Relaxed structures from a DFT study of interstitial Cr inside the layer in free-standing monolayer 2H-WS2

They can include metastable forms and reference structures, such as a clean host or a free molecule. Learned potentials proposed many of the starting structures, and made any amorphous part.

A slab (CrS72W36, charge +2, net moment 2 μB), relaxed in HSE06:
109
Lattice="18.9535 0 0 -9.4768 16.4142 0 0 0 19" pbc="T T F"
S 0.015 2.198 7.758
S -7.566 15.327 7.757
S 7.585 15.321 7.802
S 3.179 1.835 8.027
S 6.335 1.834 8.026
S 9.476 1.827 8.034
S 12.614 1.831 8.023
S 15.767 1.844 8.01
S -1.611 4.632 8.014
S 1.608 4.635 8.013
S 4.755 4.569 8.026
S 7.901 4.562 8.035
S 11.049 4.562 8.032
S 14.197 4.573 8.021
S -3.164 7.317 8.025
S 0.002 7.322 8.025
S 3.166 7.314 8.033
S 6.32 7.293 8.034
S 9.476 7.287 8.032
S 12.632 7.293 8.029
S -4.722 10.015 8.025
S -1.573 10.034 8.033
S 1.578 10.036 8.035
S 4.728 10.018 8.032
S 7.893 10.008 8.023
S 11.058 10.008 8.021
S -6.27 12.703 8.014
S 6.278 12.711 8.024
S 9.48 12.732 8.01
S -3.135 12.754 8.025
S 0.004 12.763 8.035
S 3.14 12.755 8.028
S -4.658 15.489 8.013
S -1.56 15.499 8.032
S 1.563 15.499 8.032
S 4.671 15.496 8.024
W 0.008 0.005 8.295
W -1.596 2.788 9.547
W -7.86 13.638 9.547
W 6.344 0.007 9.587
W 9.478 0.004 9.596
W 12.609 0.009 9.588
W 4.752 2.743 9.583
W 7.902 2.739 9.595
W 11.05 2.741 9.593
W 14.2 2.743 9.575
W 1.579 2.801 9.554
W 0.001 5.5 9.577
W 3.178 5.49 9.587
W 6.324 5.474 9.595
W 9.476 5.471 9.596
W 12.627 5.474 9.59
W 15.775 5.498 9.581
W -1.581 8.215 9.592
W 1.581 8.217 9.595
W 4.743 8.206 9.597
W 7.899 8.199 9.593
W 11.055 8.198 9.59
W 14.212 8.205 9.591
W -3.152 10.937 9.592
W 0.002 10.943 9.598
W 3.155 10.94 9.597
W 6.312 10.915 9.588
W 9.475 10.926 9.575
W 12.649 10.912 9.581
W 7.877 13.648 9.557
W -4.713 13.665 9.577
W -1.57 13.675 9.595
W 1.576 13.677 9.597
W 4.714 13.664 9.582
W -6.261 16.381 9.554
W 6.282 16.412 9.557
Cr 0.006 0.003 10.555
S 3.149 1.817 11.104
S 12.632 1.833 11.149
S 15.798 1.836 11.108
S -1.603 4.592 11.123
S 1.597 4.598 11.133
S 14.208 4.561 11.143
S 7.903 10.023 11.149
S 11.054 10.023 11.143
S -6.301 12.729 11.123
S 6.307 12.736 11.128
S 9.489 12.763 11.107
S -4.696 15.498 11.132
S 4.707 15.508 11.127
S 6.321 1.83 11.151
S 9.478 1.828 11.157
S -0.005 2.079 11.233
S 4.746 4.559 11.152
S 7.9 4.561 11.157
S 11.054 4.562 11.156
S -3.164 7.305 11.153
S -0.001 7.305 11.152
S 3.163 7.303 11.155
S 6.322 7.293 11.158
S 9.478 7.292 11.156
S 12.632 7.293 11.153
S -4.732 10.022 11.152
S -1.578 10.031 11.157
S 1.579 10.033 11.16
S 4.736 10.024 11.157
S -3.151 12.761 11.152
S 0.002 12.765 11.16
S 3.153 12.763 11.158
S -7.679 15.37 11.233
S 7.688 15.381 11.243
S -1.57 15.502 11.155
S 1.573 15.504 11.157

A slab (CrS72W36, charge +2, net moment 4 μB), relaxed in HSE06:
109
Lattice="18.9535 0 0 -9.4768 16.4142 0 0 0 19" pbc="T T F"
S 0.014 2.188 7.749
S -7.57 15.329 7.741
S 7.617 15.339 7.82
S 3.179 1.834 8.02
S 6.332 1.834 8.014
S 9.474 1.827 8.018
S 12.615 1.831 8.007
S 15.768 1.841 7.997
S -1.609 4.626 7.999
S 1.608 4.624 8.004
S 4.754 4.566 8.014
S 7.9 4.561 8.02
S 11.047 4.562 8.015
S 14.196 4.572 8.002
S -3.164 7.315 8.006
S 0.003 7.319 8.007
S 3.167 7.311 8.016
S 6.32 7.291 8.019
S 9.474 7.286 8.015
S 12.631 7.292 8.01
S -4.723 10.016 8.006
S -1.572 10.034 8.013
S 1.58 10.035 8.017
S 4.729 10.019 8.016
S 7.894 10.009 8.008
S 11.057 10.008 8.003
S -6.274 12.707 8
S 6.282 12.714 8.007
S 9.479 12.735 7.999
S -3.136 12.756 8.007
S 0.004 12.764 8.017
S 3.144 12.757 8.012
S -4.666 15.494 8.004
S -1.561 15.5 8.015
S 1.565 15.5 8.015
S 4.675 15.497 8.007
W 0.033 0.014 8.323
W 15.748 0.002 9.548
W -1.594 2.784 9.537
W -7.86 13.643 9.538
W 7.875 13.638 9.549
W -6.271 16.385 9.55
W 6.346 0.007 9.573
W 9.478 0.004 9.58
W 12.611 0.008 9.571
W 4.75 2.742 9.575
W 7.901 2.74 9.581
W 11.05 2.741 9.577
W 14.2 2.745 9.559
W 1.579 2.789 9.55
W 0 5.499 9.562
W 3.179 5.491 9.573
W 6.324 5.472 9.581
W 9.476 5.471 9.58
W 12.627 5.474 9.572
W 15.773 5.495 9.562
W -1.58 8.215 9.572
W 1.581 8.215 9.577
W 4.743 8.206 9.58
W 7.899 8.199 9.577
W 11.055 8.198 9.572
W 14.212 8.205 9.571
W -3.152 10.938 9.572
W 0.002 10.943 9.579
W 3.156 10.94 9.579
W 6.313 10.917 9.572
W 9.478 10.925 9.561
W 12.646 10.912 9.562
W -4.713 13.664 9.562
W -1.571 13.675 9.577
W 1.576 13.677 9.579
W 4.72 13.667 9.567
Cr 0.059 0.027 10.635
S 3.151 1.817 11.103
S 6.323 1.828 11.139
S 9.478 1.828 11.141
S 12.632 1.833 11.132
S 15.795 1.837 11.096
S -1.606 4.595 11.108
S 1.598 4.598 11.118
S 4.745 4.561 11.139
S 7.901 4.561 11.143
S 11.054 4.562 11.138
S 14.206 4.563 11.127
S -3.164 7.305 11.132
S -0.001 7.306 11.134
S 3.163 7.305 11.139
S 6.322 7.294 11.142
S 9.478 7.292 11.139
S 12.633 7.293 11.134
S -4.732 10.021 11.132
S -1.578 10.031 11.137
S 1.579 10.033 11.141
S 4.736 10.025 11.14
S 7.904 10.022 11.133
S 11.056 10.021 11.128
S -6.298 12.725 11.108
S 6.305 12.736 11.118
S -3.15 12.759 11.134
S 0.002 12.765 11.141
S 3.154 12.764 11.139
S 9.49 12.761 11.097
S -4.694 15.498 11.118
S -1.568 15.5 11.139
S 1.573 15.503 11.14
S 4.705 15.507 11.117
S 7.703 15.391 11.222
S -0.015 2.109 11.254
S -7.65 15.344 11.259

A slab (CrS72W36, charge +1, net moment 1 μB), relaxed in HSE06:
109
Lattice="18.9535 0 0 -9.4768 16.4142 0 0 0 19" pbc="T T F"
S 0.001 2.197 7.779
S -7.574 15.315 7.778
S 7.575 15.315 7.779
S 3.182 1.837 8.001
S 6.336 1.83 8.008
S 9.477 1.827 8.017
S 12.618 1.83 8.008
S 15.772 1.837 8.001
S -1.609 4.636 8.003
S 1.61 4.636 8.003
S 4.753 4.572 8.008
S 7.903 4.562 8.017
S 11.051 4.562 8.017
S 14.201 4.572 8.008
S -3.164 7.316 8.013
S 0 7.325 8.01
S 3.164 7.316 8.014
S 6.321 7.294 8.017
S 9.477 7.289 8.017
S 12.633 7.294 8.017
S -4.722 10.016 8.013
S -1.574 10.034 8.018
S 1.575 10.034 8.018
S 4.723 10.016 8.014
S 7.894 10.012 8.008
S 11.06 10.012 8.008
S -6.266 12.702 8.003
S 6.267 12.702 8.003
S 9.477 12.74 8.001
S -3.133 12.752 8.01
S 0 12.761 8.018
S 3.134 12.752 8.01
S -4.657 15.49 8.003
S -1.558 15.496 8.013
S 1.559 15.496 8.013
S 4.657 15.49 8.003
W 0 0 8.355
W -1.586 2.792 9.534
W 1.587 2.793 9.534
W -7.851 13.644 9.534
W 7.852 13.644 9.534
W -6.265 16.392 9.534
W 6.266 16.392 9.534
W 6.351 0.003 9.569
W 9.477 0.002 9.578
W 12.603 0.003 9.569
W 4.75 2.742 9.56
W 7.902 2.74 9.576
W 11.052 2.74 9.576
W 14.204 2.742 9.56
W 0 5.508 9.563
W 3.179 5.499 9.569
W 6.325 5.473 9.576
W 9.477 5.471 9.578
W 12.63 5.473 9.576
W 15.775 5.499 9.569
W -1.58 8.217 9.578
W 1.58 8.217 9.578
W 4.74 8.206 9.578
W 7.899 8.201 9.576
W 11.055 8.201 9.576
W 14.214 8.206 9.578
W -3.151 10.938 9.578
W 0 10.943 9.582
W 3.151 10.938 9.578
W 6.304 10.912 9.569
W 9.477 10.93 9.56
W 12.65 10.912 9.569
W -4.706 13.66 9.563
W -1.571 13.674 9.578
W 1.571 13.674 9.578
W 4.707 13.66 9.563
Cr 0 0 10.568
S 3.155 1.821 11.084
S 6.321 1.829 11.129
S 9.477 1.828 11.138
S 12.634 1.829 11.129
S 15.799 1.821 11.084
S -1.599 4.598 11.11
S 1.6 4.598 11.11
S 4.745 4.559 11.13
S 7.9 4.561 11.138
S 11.054 4.561 11.138
S 14.209 4.559 11.129
S -3.163 7.306 11.139
S 0 7.308 11.138
S 3.163 7.306 11.139
S 6.322 7.293 11.138
S 9.477 7.293 11.138
S 12.632 7.293 11.138
S -4.731 10.022 11.139
S -1.577 10.032 11.142
S 1.578 10.032 11.143
S 4.732 10.022 11.139
S 7.901 10.026 11.13
S 11.053 10.026 11.13
S -6.294 12.73 11.109
S 6.295 12.729 11.11
S -3.148 12.76 11.138
S 0 12.764 11.142
S 3.148 12.76 11.138
S 9.477 12.771 11.084
S -4.695 15.5 11.109
S -1.568 15.5 11.139
S 1.569 15.5 11.139
S 4.695 15.5 11.109
S 0 2.086 11.221
S -7.67 15.371 11.222
S 7.67 15.371 11.221

A slab (CrS72W36, charge +1, net moment 5 μB), relaxed in HSE06:
109
Lattice="18.9535 0 0 -9.4768 16.4142 0 0 0 19" pbc="T T F"
S 0.001 2.155 7.772
S -7.61 15.337 7.772
S 7.612 15.338 7.772
S 3.176 1.833 7.966
S 6.332 1.832 7.958
S 9.478 1.828 7.961
S 12.623 1.832 7.958
S 15.779 1.833 7.966
S -1.606 4.621 7.957
S 1.607 4.621 7.957
S 4.753 4.567 7.957
S 7.903 4.562 7.962
S 11.052 4.562 7.962
S 14.202 4.567 7.958
S -3.164 7.312 7.956
S 0.001 7.317 7.953
S 3.165 7.312 7.956
S 6.323 7.293 7.961
S 9.478 7.29 7.962
S 12.633 7.293 7.961
S -4.726 10.018 7.956
S -1.575 10.033 7.957
S 1.577 10.033 7.957
S 4.728 10.018 7.956
S 7.899 10.016 7.957
S 11.057 10.016 7.958
S -6.278 12.713 7.957
S 6.279 12.713 7.957
S 9.478 12.748 7.966
S -3.139 12.756 7.953
S 0.001 12.763 7.957
S 3.141 12.756 7.953
S -4.671 15.495 7.957
S -1.561 15.499 7.956
S 1.563 15.499 7.956
S 4.673 15.495 7.957
W 0.001 0 8.455
W 6.351 0.005 9.516
W 9.478 0.002 9.52
W 12.604 0.005 9.516
W 4.75 2.742 9.517
W 7.903 2.741 9.522
W 11.052 2.741 9.522
W 14.205 2.742 9.517
W -1.588 2.791 9.506
W 1.59 2.791 9.506
W 0.001 5.506 9.514
W 3.18 5.497 9.516
W 6.325 5.473 9.521
W 9.478 5.472 9.523
W 12.63 5.473 9.522
W 15.775 5.497 9.516
W -4.739 8.206 9.52
W -1.579 8.216 9.518
W 1.581 8.216 9.518
W 4.741 8.206 9.52
W 7.9 8.201 9.521
W 11.055 8.201 9.522
W -3.151 10.938 9.518
W 0.001 10.943 9.519
W 3.152 10.938 9.518
W 6.306 10.913 9.516
W 9.478 10.93 9.516
W 12.649 10.913 9.516
W -7.854 13.643 9.506
W 7.855 13.643 9.506
W -4.708 13.662 9.514
W -1.571 13.675 9.518
W 1.572 13.675 9.518
W 4.71 13.662 9.514
W -6.265 16.395 9.506
W 6.266 16.395 9.506
Cr 0.002 0 10.797
S 3.161 1.824 11.055
S 6.326 1.829 11.079
S 9.477 1.827 11.082
S 12.629 1.829 11.08
S 15.794 1.825 11.055
S -1.602 4.609 11.066
S 1.604 4.609 11.066
S 4.747 4.563 11.079
S 7.901 4.561 11.083
S 11.054 4.561 11.083
S 14.208 4.563 11.08
S -3.162 7.309 11.081
S 0.001 7.312 11.081
S 3.163 7.309 11.081
S 6.321 7.294 11.081
S 9.477 7.292 11.083
S 12.634 7.294 11.082
S -4.728 10.021 11.081
S -1.576 10.033 11.081
S 1.577 10.033 11.08
S 4.729 10.021 11.081
S 7.899 10.022 11.079
S 11.056 10.022 11.079
S -6.286 12.722 11.066
S 6.288 12.722 11.065
S -3.143 12.758 11.081
S 0.001 12.763 11.081
S 3.145 12.758 11.081
S 9.478 12.766 11.054
S -4.683 15.498 11.066
S -1.565 15.499 11.081
S 1.567 15.499 11.081
S 4.684 15.498 11.066
S 0.001 2.135 11.228
S -7.627 15.347 11.228
S 7.629 15.347 11.228

A slab (CrS72W36), relaxed in HSE06:
109
Lattice="18.9535 0 0 -9.4768 16.4142 0 0 0 19" pbc="T T F"
S 0.001 2.183 7.742
S -7.585 15.323 7.741
S 7.587 15.323 7.742
S 3.179 1.835 7.998
S 6.333 1.828 8.004
S 9.478 1.825 8.012
S 12.622 1.828 8.004
S 15.776 1.835 7.998
S -1.603 4.619 7.999
S 1.604 4.619 7.999
S 4.75 4.57 8.004
S 7.902 4.562 8.012
S 11.053 4.562 8.012
S 14.205 4.57 8.004
S -3.161 7.312 8.009
S 0.001 7.318 8.005
S 3.163 7.312 8.009
S 6.32 7.295 8.012
S 9.477 7.291 8.012
S 12.635 7.295 8.012
S -4.724 10.02 8.009
S -1.574 10.033 8.013
S 1.576 10.033 8.013
S 4.726 10.02 8.009
S 7.895 10.016 8.004
S 11.06 10.016 8.003
S -6.278 12.716 7.999
S 6.28 12.716 7.999
S 9.477 12.744 7.997
S -3.138 12.755 8.005
S 0.001 12.762 8.013
S 3.14 12.755 8.005
S -4.675 15.494 7.999
S -1.562 15.497 8.009
S 1.564 15.497 8.009
S 4.676 15.494 7.999
W 0.001 0 8.363
W -1.583 2.775 9.531
W 1.585 2.775 9.532
W -7.865 13.655 9.531
W 7.866 13.655 9.531
W -6.281 16.399 9.531
W 6.282 16.399 9.531
W 6.343 0.001 9.563
W 9.478 0 9.572
W 12.612 0.001 9.563
W 4.747 2.741 9.555
W 7.901 2.739 9.569
W 11.054 2.739 9.57
W 14.208 2.741 9.555
W -3.172 5.493 9.563
W 0.001 5.499 9.558
W 3.173 5.493 9.563
W 6.323 5.473 9.57
W 9.478 5.472 9.572
W 12.632 5.473 9.57
W -4.738 8.207 9.572
W -1.578 8.215 9.572
W 1.58 8.215 9.572
W 4.739 8.207 9.572
W 7.899 8.203 9.57
W 11.056 8.203 9.57
W -6.306 10.921 9.563
W -3.151 10.94 9.571
W 0.001 10.943 9.575
W 3.153 10.939 9.572
W 6.307 10.921 9.563
W 9.478 10.933 9.555
W -4.714 13.665 9.557
W -1.572 13.674 9.571
W 1.574 13.674 9.572
W 4.715 13.665 9.558
Cr 0.001 0 10.578
S 3.153 1.82 11.08
S 6.318 1.827 11.123
S 9.477 1.826 11.13
S 12.637 1.827 11.123
S 15.802 1.82 11.08
S -1.594 4.583 11.104
S 1.596 4.583 11.104
S 4.742 4.558 11.123
S 7.899 4.56 11.13
S 11.056 4.56 11.13
S 14.213 4.558 11.123
S -3.16 7.303 11.131
S 0.001 7.303 11.13
S 3.161 7.303 11.131
S 6.321 7.294 11.13
S 9.478 7.294 11.13
S 12.634 7.294 11.13
S -4.732 10.026 11.131
S -1.577 10.032 11.134
S 1.579 10.032 11.134
S 4.734 10.026 11.131
S 7.901 10.03 11.123
S 11.054 10.03 11.123
S -6.304 12.742 11.103
S 6.306 12.742 11.104
S -3.152 12.763 11.13
S 0.001 12.765 11.134
S 3.153 12.763 11.13
S 9.478 12.775 11.08
S -4.71 15.504 11.103
S -1.572 15.5 11.13
S 1.573 15.5 11.131
S 4.711 15.504 11.104
S 0.001 2.08 11.259
S -7.675 15.374 11.258
S 7.677 15.375 11.258

A slab (CrS72W36, charge -1, net moment 1 μB), relaxed in r2SCAN+rVV10:
109
Lattice="19.0199 0 0 -9.5099 16.4717 0 0 0 19" pbc="T T F"
S -7.662 15.426 7.748
S 7.597 15.368 7.708
S 0.018 2.114 7.752
S 6.364 1.835 7.93
S 9.517 1.832 7.941
S 12.674 1.832 7.941
S 3.207 1.85 7.919
S -1.6 4.62 7.929
S 1.611 4.63 7.926
S 4.772 4.593 7.931
S 7.936 4.582 7.941
S 11.099 4.578 7.946
S 14.262 4.574 7.945
S -3.174 7.33 7.941
S -0.003 7.336 7.935
S 3.171 7.336 7.934
S 6.346 7.326 7.942
S 9.514 7.323 7.947
S 12.679 7.321 7.947
S -4.747 10.057 7.941
S -1.587 10.063 7.939
S 1.573 10.062 7.938
S 4.735 10.051 7.938
S 7.925 10.062 7.943
S 11.092 10.065 7.946
S -6.307 12.774 7.929
S -3.156 12.799 7.934
S -0.008 12.801 7.938
S 3.138 12.792 7.933
S 6.287 12.755 7.944
S -4.691 15.55 7.926
S -1.57 15.549 7.933
S 1.562 15.546 7.937
S 4.679 15.539 7.944
S 15.845 1.821 7.956
S 9.5 12.815 7.96
W 9.451 16.431 8.481
W 3.235 0.007 9.472
W 6.37 -0.001 9.494
W 11.097 2.747 9.507
W 14.264 2.739 9.503
W -1.574 2.791 9.484
W 1.624 2.794 9.472
W 4.775 2.756 9.484
W 7.936 2.75 9.501
W -3.173 5.506 9.502
W 0.001 5.512 9.494
W 3.184 5.514 9.494
W 6.35 5.497 9.502
W 9.515 5.493 9.508
W 12.682 5.491 9.509
W -4.754 8.235 9.508
W -1.586 8.241 9.504
W 1.582 8.239 9.502
W 4.751 8.233 9.504
W 7.928 8.237 9.508
W 11.097 8.237 9.509
W 6.316 10.95 9.503
W -6.327 10.97 9.502
W -3.165 10.976 9.504
W -0.007 10.976 9.505
W 3.151 10.97 9.504
W 9.505 10.985 9.505
W -7.874 13.715 9.486
W -4.733 13.715 9.494
W -1.582 13.72 9.502
W 1.566 13.714 9.504
W 4.706 13.698 9.503
W 7.854 13.706 9.5
W 6.285 16.423 9.499
W -0.004 16.469 9.503
W 3.13 16.466 9.502
Cr 9.388 16.387 10.622
S 3.186 1.838 11.023
S 15.867 1.814 11.035
S 1.607 4.603 11.048
S 9.506 12.837 11.037
S -4.715 15.56 11.047
S 6.349 1.836 11.057
S 9.512 1.831 11.067
S 12.679 1.828 11.068
S -1.592 4.599 11.055
S 4.765 4.579 11.057
S 7.93 4.578 11.067
S 11.098 4.576 11.07
S 14.269 4.57 11.066
S -3.17 7.326 11.07
S -0.001 7.326 11.067
S 3.169 7.326 11.067
S 6.342 7.321 11.067
S 9.513 7.323 11.071
S 12.681 7.321 11.072
S -4.749 10.062 11.07
S -1.587 10.064 11.071
S 1.573 10.06 11.07
S 4.736 10.051 11.07
S 7.923 10.067 11.07
S 11.093 10.072 11.067
S -6.319 12.792 11.056
S -3.163 12.806 11.067
S -0.01 12.803 11.07
S 3.139 12.793 11.073
S 6.291 12.759 11.058
S 1.563 15.547 11.069
S 4.685 15.541 11.057
S -1.579 15.552 11.066
S 0.031 2.045 11.178
S -7.709 15.472 11.184
S 7.591 15.367 11.292

A slab (CrS72W36, charge -1, net moment 1 μB), relaxed in HSE06:
109
Lattice="18.9535 0 0 -9.4768 16.4142 0 0 0 19" pbc="T T F"
S 0.02 2.097 7.728
S 7.579 15.321 7.708
S -7.638 15.378 7.724
S 3.199 1.846 7.881
S 6.345 1.833 7.886
S 9.488 1.83 7.896
S 12.636 1.829 7.902
S 15.794 1.81 7.93
S -1.592 4.593 7.896
S 1.605 4.607 7.888
S 4.758 4.579 7.887
S 7.912 4.57 7.896
S 11.063 4.566 7.904
S 14.216 4.557 7.908
S -3.161 7.302 7.901
S -0.002 7.306 7.892
S 3.162 7.31 7.889
S 6.328 7.304 7.899
S 9.484 7.303 7.906
S 12.636 7.298 7.907
S -4.733 10.024 7.901
S -1.582 10.028 7.895
S 1.569 10.027 7.893
S 4.722 10.019 7.895
S 7.902 10.034 7.907
S 11.052 10.037 7.911
S -6.292 12.738 7.898
S 3.13 12.749 7.891
S 6.273 12.719 7.915
S -3.148 12.756 7.891
S -0.007 12.757 7.891
S 9.465 12.782 7.94
S -4.678 15.499 7.888
S -1.563 15.496 7.886
S 1.56 15.493 7.891
S 4.671 15.488 7.913
W 9.426 16.375 8.523
W 3.228 0.015 9.436
W 6.351 0.003 9.444
W 1.625 2.78 9.435
W 4.764 2.75 9.438
W 3.176 5.495 9.446
W 9.474 -0.001 9.451
W 7.911 2.744 9.451
W 11.06 2.74 9.46
W 14.216 2.732 9.465
W -1.563 2.775 9.453
W -3.161 5.485 9.46
W 0.004 5.491 9.451
W 6.331 5.481 9.453
W 9.484 5.478 9.461
W 12.639 5.474 9.465
W -4.736 8.208 9.463
W -1.579 8.212 9.457
W 1.577 8.21 9.453
W 4.736 8.205 9.455
W 7.902 8.211 9.463
W 11.06 8.212 9.467
W -6.305 10.934 9.462
W -3.152 10.939 9.457
W -0.006 10.938 9.454
W 3.14 10.932 9.455
W 6.294 10.912 9.461
W 9.474 10.951 9.471
W 4.687 13.65 9.463
W -7.845 13.678 9.459
W -4.714 13.67 9.451
W -1.575 13.674 9.451
W 1.561 13.668 9.453
W 7.824 13.661 9.482
W 3.117 16.411 9.457
W 6.259 16.368 9.477
Cr 9.342 16.305 10.708
S 3.186 1.838 10.979
S 6.333 1.832 11.004
S 9.48 1.826 11.012
S 12.631 1.824 11.02
S 15.81 1.813 10.999
S -1.583 4.585 11.011
S 1.608 4.59 10.999
S 4.752 4.567 11.005
S 7.905 4.564 11.013
S 11.06 4.562 11.02
S 14.219 4.558 11.021
S -3.156 7.302 11.02
S 0.002 7.301 11.015
S 3.16 7.302 11.013
S 6.321 7.298 11.015
S 9.481 7.299 11.022
S 12.639 7.298 11.023
S -4.728 10.029 11.021
S -1.579 10.03 11.018
S 1.568 10.025 11.015
S 4.716 10.014 11.019
S 7.895 10.031 11.025
S 11.058 10.038 11.024
S -6.29 12.748 11.013
S 3.122 12.746 11.023
S 6.258 12.706 11.018
S -3.148 12.763 11.015
S -0.01 12.759 11.014
S 9.477 12.795 11.004
S -4.688 15.51 10.998
S -1.57 15.5 11.011
S 1.554 15.493 11.016
S 4.652 15.485 11.014
S 0.042 2.062 11.158
S -7.637 15.411 11.172
S 7.504 15.287 11.292

A slab (CrS72W36, charge -2, net moment 2 μB), relaxed in r2SCAN+rVV10:
109
Lattice="19.0199 0 0 -9.5099 16.4717 0 0 0 19" pbc="T T F"
S -0.002 2.124 7.758
S -7.672 15.407 7.758
S 7.671 15.409 7.758
S 6.341 1.832 7.932
S 9.508 1.832 7.931
S 12.676 1.832 7.932
S -1.604 4.628 7.921
S 1.601 4.628 7.921
S 4.758 4.574 7.932
S 7.925 4.574 7.935
S 11.092 4.575 7.935
S 14.259 4.575 7.932
S -3.174 7.335 7.92
S -0.001 7.34 7.916
S 3.171 7.335 7.92
S 6.341 7.317 7.931
S 9.509 7.318 7.935
S 12.676 7.318 7.932
S -4.744 10.055 7.92
S -1.582 10.067 7.917
S 1.579 10.067 7.917
S 4.742 10.055 7.92
S 7.925 10.06 7.932
S 11.092 10.06 7.933
S -6.303 12.767 7.921
S -3.153 12.799 7.916
S -0.001 12.805 7.917
S 3.151 12.799 7.916
S 6.301 12.768 7.921
S -4.701 15.543 7.921
S -1.572 15.549 7.92
S 1.57 15.549 7.92
S 4.699 15.544 7.921
S 3.168 1.828 7.951
S 15.848 1.829 7.95
S 9.509 12.808 7.95
W 0 0.001 8.559
W 4.751 2.742 9.495
W 7.925 2.743 9.495
W 11.092 2.744 9.495
W 14.265 2.743 9.495
W -1.582 2.813 9.49
W 1.577 2.813 9.489
W -3.179 5.518 9.487
W -0.001 5.527 9.485
W 3.176 5.517 9.487
W 6.339 5.49 9.495
W 9.509 5.489 9.497
W 12.678 5.49 9.495
W -4.753 8.236 9.489
W -1.585 8.247 9.484
W 1.582 8.247 9.484
W 4.751 8.236 9.488
W 7.923 8.233 9.495
W 11.094 8.233 9.495
W -6.32 10.959 9.487
W -3.159 10.974 9.484
W -0.001 10.98 9.483
W 3.157 10.974 9.484
W 6.318 10.959 9.487
W 9.509 10.981 9.495
W -7.865 13.694 9.49
W -4.724 13.706 9.485
W -1.576 13.717 9.484
W 1.573 13.717 9.484
W 4.721 13.706 9.485
W 7.863 13.695 9.489
W -6.285 16.43 9.489
W 6.283 16.432 9.489
W -3.143 16.462 9.487
W -0.001 16.467 9.488
W 3.141 16.462 9.487
Cr 0 0 10.749
S 3.151 1.818 11.033
S 15.865 1.819 11.034
S -1.604 4.629 11.048
S 1.601 4.629 11.048
S -6.303 12.767 11.048
S 6.301 12.768 11.048
S 9.509 12.828 11.034
S -4.701 15.543 11.048
S 4.699 15.543 11.048
S 6.338 1.826 11.055
S 9.508 1.825 11.055
S 12.678 1.826 11.055
S 4.751 4.575 11.055
S 7.923 4.573 11.057
S 11.094 4.573 11.057
S 14.265 4.575 11.055
S -3.17 7.336 11.052
S -0.001 7.342 11.052
S 3.167 7.336 11.052
S 6.336 7.32 11.055
S 9.508 7.32 11.058
S 12.681 7.321 11.055
S -4.741 10.057 11.052
S -1.581 10.068 11.05
S 1.578 10.068 11.05
S 4.739 10.057 11.052
S 7.921 10.065 11.055
S 11.096 10.065 11.055
S -3.152 12.799 11.052
S -0.001 12.803 11.05
S 3.15 12.799 11.052
S -1.573 15.546 11.052
S 1.57 15.546 11.052
S -0.002 2.138 11.242
S -7.66 15.4 11.242
S 7.658 15.402 11.241

A slab (CrS72W36, net moment 6 μB), relaxed in r2SCAN+rVV10:
109
Lattice="19.0199 0 0 -9.5099 16.4717 0 0 0 19" pbc="T T F"
Cr 0.003 0.002 7.096
S 0.001 1.862 8.729
S -7.897 15.54 8.729
S 7.898 15.54 8.728
S 3.181 1.836 8.761
S 6.345 1.832 8.774
S 9.51 1.83 8.777
S 12.675 1.833 8.774
S 15.84 1.836 8.76
S -1.589 4.585 8.769
S 1.589 4.585 8.77
S 4.76 4.578 8.775
S 7.926 4.576 8.778
S 11.093 4.576 8.778
S 14.26 4.579 8.774
S -3.171 7.323 8.777
S 0 7.323 8.777
S 3.171 7.323 8.778
S 6.34 7.32 8.778
S 9.51 7.319 8.778
S 12.679 7.32 8.777
S -4.754 10.064 8.777
S -1.584 10.066 8.779
S 1.585 10.066 8.779
S 4.753 10.064 8.778
S 7.924 10.06 8.774
S 11.095 10.06 8.774
S -6.334 12.803 8.769
S -3.168 12.81 8.777
S 0 12.811 8.779
S 3.168 12.81 8.777
S 6.334 12.802 8.769
S 9.51 12.799 8.761
S -4.745 15.555 8.77
S -1.582 15.556 8.777
S 1.583 15.556 8.777
S 4.745 15.555 8.769
W 0 0 10.305
W 3.172 0.004 10.325
W 6.343 0.002 10.338
W 9.51 0 10.341
W 12.678 0.002 10.337
W 15.848 0.004 10.325
W 1.59 2.745 10.326
W 4.76 2.747 10.336
W 7.927 2.745 10.341
W 11.094 2.746 10.34
W 14.261 2.748 10.335
W 17.431 2.745 10.325
W 0 5.489 10.335
W 3.173 5.491 10.338
W 6.341 5.491 10.341
W 9.51 5.49 10.341
W 12.679 5.491 10.34
W 15.846 5.492 10.337
W -4.756 8.235 10.341
W -1.585 8.235 10.341
W 1.585 8.235 10.341
W 4.755 8.235 10.341
W 7.925 8.234 10.34
W 11.095 8.234 10.34
W -3.171 10.981 10.341
W 0 10.981 10.342
W 3.17 10.981 10.341
W 6.34 10.977 10.338
W 9.509 10.975 10.336
W 12.679 10.977 10.337
W -4.757 13.727 10.335
W -1.585 13.726 10.341
W 1.585 13.727 10.341
W 4.757 13.727 10.335
W 7.928 13.723 10.325
W 11.092 13.722 10.326
S 0 1.819 11.876
S 3.169 1.829 11.892
S 6.34 1.831 11.902
S 9.511 1.83 11.904
S 12.681 1.832 11.901
S 15.852 1.83 11.892
S -1.586 4.569 11.895
S 1.586 4.568 11.895
S 4.756 4.573 11.902
S 7.925 4.575 11.904
S 11.095 4.575 11.904
S 14.264 4.574 11.901
S -3.171 7.319 11.903
S 0 7.317 11.902
S 3.17 7.319 11.903
S 6.34 7.32 11.904
S 9.51 7.32 11.904
S 12.679 7.32 11.904
S -4.757 10.066 11.903
S -1.586 10.066 11.904
S 1.585 10.066 11.904
S 4.756 10.066 11.903
S 7.926 10.065 11.901
S 11.093 10.065 11.901
S -6.347 12.813 11.895
S -3.174 12.813 11.902
S 0 12.812 11.904
S 3.174 12.813 11.902
S 6.347 12.814 11.895
S 9.51 12.812 11.892
S -7.934 15.562 11.876
S -4.76 15.56 11.895
S -1.586 15.557 11.903
S 1.587 15.558 11.903
S 4.761 15.561 11.895
S 7.935 15.562 11.876
